Relaxed surfaces of Ta5W2C5 (I4/mmm)

Miller indices refer to the conventional cell with roughly a = 3.1 Å, c = 29.7 Å. A slab's termination, or an adsorbate's site, needn't be the most stable one. Unless it was free, the lattice is the bulk crystal's, which may come from another functional.

A (001) slab (5 C, 5 Ta and 2 W atoms), relaxed in r2SCAN with the first 4 atoms held:
12
Lattice="3.171 0 0 0 3.171 0 0 0 27.0226" pbc="T T F"
C 1.585 1.585 11.844
Ta 0 0 11.879
W 1.585 1.585 13.914
W 0 0 15.329
C 1.585 1.585 7.387
Ta 0 0 7.569
C 0 0 9.65
Ta 1.585 1.585 9.712
Ta 1.585 1.585 17.282
C 0 0 17.435
Ta 0 0 19.446
C 1.585 1.585 19.607

A (110) slab (25 C, 25 Ta and 10 W atoms), relaxed in r2SCAN:
60
Lattice="4.4844 0 0 -2.2422 14.3428 0 0 0 23.8689" pbc="T T F"
C 2.242 4.401 7.307
C 0 9.942 7.307
C 2.242 0 7.411
C 0 2.221 7.43
C 2.242 12.122 7.43
W 2.242 6.465 7.466
W 0 7.878 7.466
Ta 0 0 7.619
Ta 2.242 2.214 7.606
Ta 0 4.351 7.576
Ta 2.242 9.992 7.576
Ta 0 12.129 7.606
C 0 0 9.71
Ta 2.242 0 9.735
Ta 0 2.232 9.734
C 2.242 2.244 9.701
C 0 4.388 9.69
Ta 2.242 4.488 9.689
W 0 6.502 9.66
W 2.242 7.841 9.66
Ta 0 9.855 9.689
C 2.242 9.955 9.69
C 0 12.099 9.701
Ta 2.242 12.11 9.734
Ta 0 0 11.934
C 2.242 0 11.934
C 0 2.246 11.934
Ta 2.242 2.256 11.934
C 2.242 4.411 11.934
Ta 0 4.462 11.934
W 2.242 6.487 11.934
W 0 7.856 11.934
C 0 9.932 11.934
Ta 2.242 9.881 11.934
Ta 0 12.086 11.934
C 2.242 12.096 11.934
Ta 2.242 0 14.133
Ta 0 2.232 14.134
Ta 2.242 12.11 14.134
C 0 0 14.159
C 2.242 2.244 14.168
C 0 4.388 14.179
Ta 2.242 4.488 14.18
W 0 6.502 14.209
W 2.242 7.841 14.209
Ta 0 9.855 14.18
C 2.242 9.955 14.179
C 0 12.099 14.168
Ta 0 0 16.25
Ta 2.242 2.214 16.263
Ta 0 4.351 16.293
Ta 2.242 9.992 16.293
Ta 0 12.129 16.263
C 0 2.221 16.439
W 2.242 6.465 16.403
W 0 7.878 16.403
C 2.242 12.122 16.439
C 2.242 0 16.458
C 2.242 4.401 16.562
C 0 9.942 16.562
